Relaxed point defects in Zr6ON (R32)

Each is one defect in a periodic cell, named by the atoms that it adds and removes. Nearby atoms may have rearranged, and its site needn't be the most stable one. Unless it was free, the lattice is the bulk crystal's, which may come from another functional.

One interstitial He atom (HeN6O6Zr36), relaxed in r2SCAN with the lattice free:
49
Lattice="0.0002 9.8282 -0.0014 -8.5066 4.9139 -0.0006 -0.0002 -3.2776 10.4799" pbc="T T T"
Zr -0.995 1.708 0.033
Zr -3.8 3.242 0.007
Zr -6.532 4.922 0.031
Zr -0.906 4.917 0.009
Zr -3.802 6.584 0.01
Zr -6.655 8.148 0.001
Zr -0.981 8.116 0.029
Zr -3.723 9.818 0.002
Zr -6.635 11.519 0.003
O -5.668 3.268 1.311
O -8.503 8.198 1.311
O -2.841 8.193 1.31
Zr -1.867 3.208 2.642
Zr -4.796 4.923 2.633
Zr -7.508 6.609 2.632
Zr -1.841 6.614 2.634
Zr -4.707 8.125 2.632
Zr -7.628 9.846 2.634
Zr -1.962 9.85 2.64
Zr -4.674 11.511 2.637
Zr -7.538 13.027 2.635
N -2.829 1.642 3.927
N -5.669 6.546 3.913
N -0.005 6.556 3.926
Zr -3.696 3.273 5.248
Zr -6.659 4.996 5.237
Zr -0.992 4.99 5.233
Zr -3.832 6.473 5.238
Zr -6.525 8.186 5.232
Zr -0.859 8.196 5.236
Zr -3.821 9.9 5.241
Zr -6.655 11.388 5.231
Zr -0.986 1.565 5.251
N -0.007 0.013 6.56
N -2.842 4.899 6.557
N -5.654 9.828 6.555
Zr -7.505 3.425 7.845
Zr -2.047 6.526 7.845
Zr -7.458 9.704 7.843
Zr -1.842 -0.05 7.865
Zr -4.79 1.62 7.859
Zr -1.87 3.344 7.861
Zr -4.687 4.865 7.855
Zr -7.619 6.543 7.854
Zr -4.704 8.246 7.85
He -8.504 11.467 8
O -5.659 3.274 9.194
O -0.005 3.266 9.195
O -2.841 8.198 9.194

One interstitial P atom (N8O8PZr48), relaxed in r2SCAN with the lattice free:
65
Lattice="-5.68 -9.838 0 -5.68 9.838 0 0 -26.2346 -10.519" pbc="T T T"
Zr -6.582 -31.168 -10.515
Zr -3.838 -29.505 -10.515
Zr -6.65 -27.959 -10.515
Zr -6.652 -24.573 -10.512
Zr -3.835 -23.024 -10.512
Zr -6.584 -21.359 -10.512
O -5.694 -32.799 -9.22
O -8.507 -27.913 -9.22
O -2.87 -27.92 -9.22
O -5.69 -22.985 -9.207
P -5.69 -16.427 -9.198
Zr -4.714 -24.566 -7.874
Zr -7.547 -23.04 -7.874
Zr -4.809 -21.35 -7.874
Zr -7.525 -19.685 -7.865
Zr -1.834 -19.652 -7.879
Zr -10.412 -18.153 -7.879
Zr -1.951 -16.386 -7.865
Zr -7.595 -13.208 -7.865
Zr -4.824 -11.474 -7.879
Zr -4.637 -18.182 -7.793
Zr -7.737 -16.46 -7.793
Zr -4.696 -14.637 -7.793
N -5.681 -19.741 -6.565
N -8.566 -14.777 -6.565
N -2.824 -14.761 -6.565
N -5.69 -9.868 -6.566
Zr -6.546 -18.077 -5.256
Zr -3.833 -16.342 -5.256
Zr -6.692 -14.86 -5.256
Zr -6.679 -11.443 -5.268
Zr -3.832 -9.937 -5.268
Zr -6.56 -8.224 -5.268
Zr -9.4 -13.156 -5.239
Zr -3.686 -13.127 -5.232
Zr -0.988 -11.436 -5.239
Zr -9.515 -9.974 -5.232
Zr -3.869 -6.503 -5.232
Zr -6.683 -5.012 -5.239
N -5.69 -16.427 -3.936
N -8.512 -11.514 -3.927
N -2.854 -11.488 -3.927
N -5.705 -6.602 -3.927
Zr -4.828 -14.807 -2.651
Zr -7.576 -13.106 -2.651
Zr -1.943 -9.883 -2.651
Zr -10.399 -8.145 -2.651
Zr -1.844 -6.652 -2.651
Zr -7.551 -6.615 -2.651
Zr -4.694 -11.56 -2.628
Zr -7.654 -9.885 -2.628
Zr -4.723 -8.159 -2.628
Zr -4.83 -4.97 -2.626
Zr -7.559 -3.224 -2.626
Zr -4.682 -1.734 -2.626
O -5.69 -3.309 -1.309
O -8.499 1.623 -1.321
O -2.877 1.63 -1.321
O -5.695 6.495 -1.321
Zr -6.652 -8.094 -0.102
Zr -1.065 -1.75 -0.102
Zr -9.353 -0.084 -0.102
Zr -3.779 -0.008 -0.009
Zr -9.467 3.223 -0.009
Zr -3.825 6.534 -0.009

One interstitial H atom (HN8O8Zr48), relaxed in r2SCAN with the lattice free:
65
Lattice="-5.6552 -9.7951 0 -5.6552 9.7951 0 0 -26.1201 -10.4743" pbc="T T T"
O -5.656 -32.655 -9.18
O -8.48 -27.76 -9.18
O -2.826 -27.758 -9.18
O -5.652 -22.858 -9.18
Zr -4.664 -24.443 -7.853
Zr -7.518 -22.927 -7.857
Zr -7.493 -19.542 -7.855
Zr -10.343 -18.029 -7.855
Zr -4.691 -18.028 -7.853
Zr -7.607 -16.317 -7.855
Zr -1.951 -16.314 -7.857
Zr -4.663 -14.647 -7.857
Zr -4.777 -11.417 -7.853
Zr -4.779 -21.214 -7.848
Zr -1.837 -19.543 -7.848
Zr -7.516 -13.131 -7.848
N -5.66 -19.594 -6.56
N -8.478 -14.704 -6.56
N -2.826 -14.698 -6.565
N -5.649 -9.795 -6.56
Zr -6.637 -21.161 -5.242
Zr -6.491 -17.971 -5.228
Zr -3.808 -16.258 -5.244
Zr -6.633 -14.767 -5.242
Zr -0.984 -14.768 -5.244
Zr -9.338 -13.064 -5.239
Zr -3.686 -13.067 -5.244
Zr -6.639 -11.36 -5.239
Zr -9.465 -9.874 -5.239
Zr -3.828 -9.887 -5.228
Zr -6.517 -8.165 -5.242
Zr -3.813 -6.44 -5.228
H -2.826 -8.168 -3.956
N -5.646 -16.329 -3.919
N -8.481 -11.433 -3.918
N -2.829 -11.44 -3.919
N -5.658 -6.529 -3.919
Zr -4.779 -14.719 -2.623
Zr -7.52 -13.002 -2.627
Zr -4.668 -11.492 -2.623
Zr -7.602 -9.816 -2.627
Zr -1.939 -9.816 -2.641
Zr -10.336 -8.1 -2.623
Zr -4.696 -8.111 -2.641
Zr -7.485 -6.584 -2.623
Zr -1.842 -6.576 -2.641
Zr -4.784 -4.91 -2.623
Zr -7.523 -3.2 -2.623
Zr -4.666 -1.685 -2.627
O -5.654 -3.267 -1.301
O -8.481 1.627 -1.294
O -2.822 1.627 -1.301
O -5.656 6.522 -1.301
Zr -3.793 -6.573 -0.01
Zr -6.554 -4.901 0
Zr -3.79 -3.233 -0.004
Zr -6.617 -1.676 -0.002
Zr -0.961 -1.675 -0.004
Zr -9.379 -0.008 -0.01
Zr -3.725 -0.004 -0.004
Zr -6.616 1.668 -0.01
Zr -0.963 1.665 -0.002
Zr -3.788 3.223 0
Zr -6.552 4.893 -0.002
Zr -3.791 6.561 0

One interstitial B atom (BN8O8Zr48), relaxed in r2SCAN with the lattice free:
65
Lattice="-5.6663 -9.8144 0 -5.6663 9.8144 0 0 -26.1717 -10.4889" pbc="T T T"
Zr -9.401 -26.171 -10.485
Zr -6.63 -24.506 -10.485
Zr -9.458 -22.94 -10.485
O -2.83 -27.811 -9.28
O -5.672 -32.726 -9.192
O -8.485 -27.815 -9.192
O -5.665 -22.892 -9.192
Zr -4.678 -24.451 -7.868
Zr -7.536 -22.967 -7.863
Zr -4.781 -21.241 -7.873
Zr -7.512 -19.588 -7.857
Zr -1.831 -19.591 -7.873
Zr -10.367 -18.053 -7.857
Zr -4.662 -18.075 -7.868
Zr -7.61 -16.348 -7.857
Zr -1.948 -16.342 -7.863
Zr -4.671 -14.679 -7.863
Zr -7.544 -13.156 -7.873
Zr -4.815 -11.463 -7.868
N -5.66 -19.638 -6.568
N -8.492 -14.719 -6.568
N -2.83 -14.725 -6.568
N -5.67 -9.817 -6.568
B -8.496 -17.996 -6.448
Zr -3.816 -16.274 -5.252
Zr -0.996 -14.804 -5.252
Zr -3.678 -13.097 -5.252
Zr -6.497 -18.017 -5.241
Zr -9.478 -16.254 -5.241
Zr -6.63 -14.766 -5.234
Zr -9.348 -13.068 -5.248
Zr -6.672 -11.384 -5.248
Zr -0.965 -11.413 -5.234
Zr -9.469 -9.908 -5.248
Zr -3.848 -9.903 -5.241
Zr -6.561 -8.181 -5.234
N -5.67 -16.35 -3.918
N -8.496 -11.453 -3.916
N -2.817 -11.452 -3.918
N -5.668 -6.558 -3.918
Zr -4.779 -14.732 -2.637
Zr -7.535 -13.025 -2.631
Zr -4.658 -11.516 -2.626
Zr -7.616 -9.835 -2.631
Zr -1.954 -9.837 -2.612
Zr -10.361 -8.098 -2.626
Zr -4.701 -8.113 -2.612
Zr -7.516 -6.595 -2.637
Zr -1.835 -6.596 -2.612
Zr -4.804 -4.932 -2.626
Zr -7.528 -3.219 -2.637
Zr -4.672 -1.685 -2.631
O -8.495 -8.177 -1.312
O -11.325 -3.278 -1.312
O -5.668 -3.276 -1.312
O -8.496 1.633 -1.294
Zr -6.627 -8.123 -0.022
Zr -6.563 -4.913 -0.012
Zr -9.461 -3.235 -0.012
Zr -3.807 -3.243 -0.01
Zr -6.648 -1.685 -0.022
Zr -3.73 0.01 -0.01
Zr -3.799 3.231 -0.012
Zr -6.547 4.892 -0.022
Zr -6.618 8.131 -0.01

One interstitial Cu atom (CuN8O8Zr48), relaxed in r2SCAN with the lattice free:
65
Lattice="-5.6953 -9.8645 0 -5.6953 9.8645 0 0 -26.3055 -10.46" pbc="T T T"
Zr -6.682 -27.994 -10.457
Zr -1.019 -24.625 -10.457
Zr -6.628 -21.349 -10.457
Zr -3.846 -29.547 -10.447
Zr -1.006 -27.981 -10.447
Zr -3.782 -26.304 -10.447
O -8.539 -27.94 -9.177
O -5.746 -22.985 -9.177
O -0.043 -23.043 -9.177
O -2.878 -27.944 -9.145
Zr -4.744 -24.545 -7.883
Zr -1.922 -23.076 -7.856
Zr -4.835 -21.342 -7.856
Zr -1.877 -19.686 -7.856
Zr -4.697 -18.163 -7.883
Zr -4.889 -11.53 -7.883
Zr -7.628 -23.053 -7.837
Zr -7.555 -19.65 -7.806
Zr -10.443 -18.176 -7.806
Zr -7.722 -16.412 -7.806
Zr -1.963 -16.411 -7.837
Zr -4.738 -14.774 -7.837
N -5.686 -19.741 -6.566
N -2.878 -14.791 -6.58
N -8.578 -14.748 -6.566
N -5.761 -9.885 -6.566
Zr -6.301 -18.025 -5.316
Zr -9.757 -16.139 -5.316
Zr -3.966 -10.21 -5.316
Zr -3.816 -16.34 -5.219
Zr -6.727 -14.842 -5.223
Zr -1.068 -14.829 -5.219
Zr -3.75 -13.205 -5.219
Zr -9.452 -13.101 -5.236
Zr -6.75 -11.465 -5.236
Zr -0.997 -11.432 -5.223
Zr -9.518 -9.943 -5.236
Zr -6.605 -8.235 -5.223
Cu -2.878 -8.215 -4.54
N -5.7 -16.416 -3.9
N -8.573 -11.503 -3.891
N -2.874 -11.535 -3.9
N -5.755 -6.558 -3.9
Zr -4.84 -14.811 -2.605
Zr -7.614 -13.083 -2.614
Zr -4.749 -11.582 -2.614
Zr -7.685 -9.882 -2.614
Zr -2.012 -9.904 -2.597
Zr -10.417 -8.152 -2.614
Zr -4.774 -8.121 -2.597
Zr -7.575 -6.616 -2.605
Zr -1.848 -6.62 -2.597
Zr -4.859 -4.911 -2.614
Zr -7.609 -3.218 -2.605
Zr -4.726 -1.68 -2.614
O -2.878 -8.215 -1.286
O -5.722 -3.279 -1.289
O -0.035 -3.282 -1.289
O -2.877 1.645 -1.289
Zr -3.862 -6.617 -0.009
Zr -6.633 -4.935 -0.013
Zr -9.465 -0.002 -0.009
Zr -6.697 1.703 -0.009
Zr -3.855 3.261 -0.013
Zr -3.841 6.622 -0.013

One interstitial C atom (CN8O8Zr48), relaxed in r2SCAN with the lattice free:
65
Lattice="-5.6576 -9.7992 0 -5.6576 9.7992 0 0 -26.1313 -10.4942" pbc="T T T"
Zr -3.783 -29.37 -10.482
Zr -9.397 -26.137 -10.482
Zr -3.791 -22.892 -10.482
O -5.657 -32.666 -9.19
O -8.487 -27.783 -9.197
O -2.813 -27.759 -9.197
O -5.671 -22.857 -9.197
Zr -4.673 -24.453 -7.871
Zr -7.531 -22.941 -7.872
Zr -4.795 -21.218 -7.859
Zr -1.827 -19.552 -7.872
Zr -7.489 -19.538 -7.859
Zr -10.352 -18.026 -7.871
Zr -4.688 -18.044 -7.859
Zr -7.614 -16.307 -7.872
Zr -1.947 -16.322 -7.871
Zr -4.672 -14.649 -7.865
Zr -7.519 -13.13 -7.865
Zr -4.78 -11.423 -7.865
N -5.657 -19.6 -6.573
N -8.488 -14.688 -6.578
N -2.838 -14.709 -6.578
N -5.645 -9.805 -6.578
Zr -6.647 -21.16 -5.254
Zr -3.811 -19.677 -5.254
Zr -6.514 -17.963 -5.254
Zr -9.468 -16.254 -5.256
Zr -3.817 -16.268 -5.253
Zr -6.646 -14.773 -5.257
Zr -0.991 -14.774 -5.256
Zr -9.349 -13.061 -5.253
Zr -3.685 -13.07 -5.257
Zr -6.641 -11.358 -5.257
Zr -3.806 -9.873 -5.253
Zr -6.512 -8.173 -5.256
N -5.642 -16.328 -3.928
N -8.488 -11.45 -3.928
N -2.841 -11.424 -3.928
N -5.657 -6.534 -3.943
Zr -7.605 -9.826 -2.652
Zr -1.832 -6.575 -2.652
Zr -7.534 -3.202 -2.652
Zr -4.796 -14.712 -2.641
Zr -7.512 -12.991 -2.641
Zr -4.663 -11.499 -2.641
Zr -4.691 -8.082 -2.634
Zr -7.481 -6.597 -2.634
Zr -4.799 -4.924 -2.634
Zr -4.708 -1.635 -2.61
Zr -7.546 -0.006 -2.61
Zr -4.717 1.637 -2.61
O -5.654 -3.271 -1.3
C -5.657 -0.002 -1.299
O -8.49 1.63 -1.3
O -2.827 1.636 -1.3
O -5.657 6.531 -1.311
Zr -6.636 -8.109 -0.006
Zr -3.804 -6.595 -0.006
Zr -6.531 -4.899 -0.006
Zr -9.458 -3.213 -0.008
Zr -0.975 -1.687 -0.008
Zr -6.587 -1.62 -0.018
Zr -3.79 0.002 -0.018
Zr -6.594 1.613 -0.018
Zr -6.538 4.896 -0.008
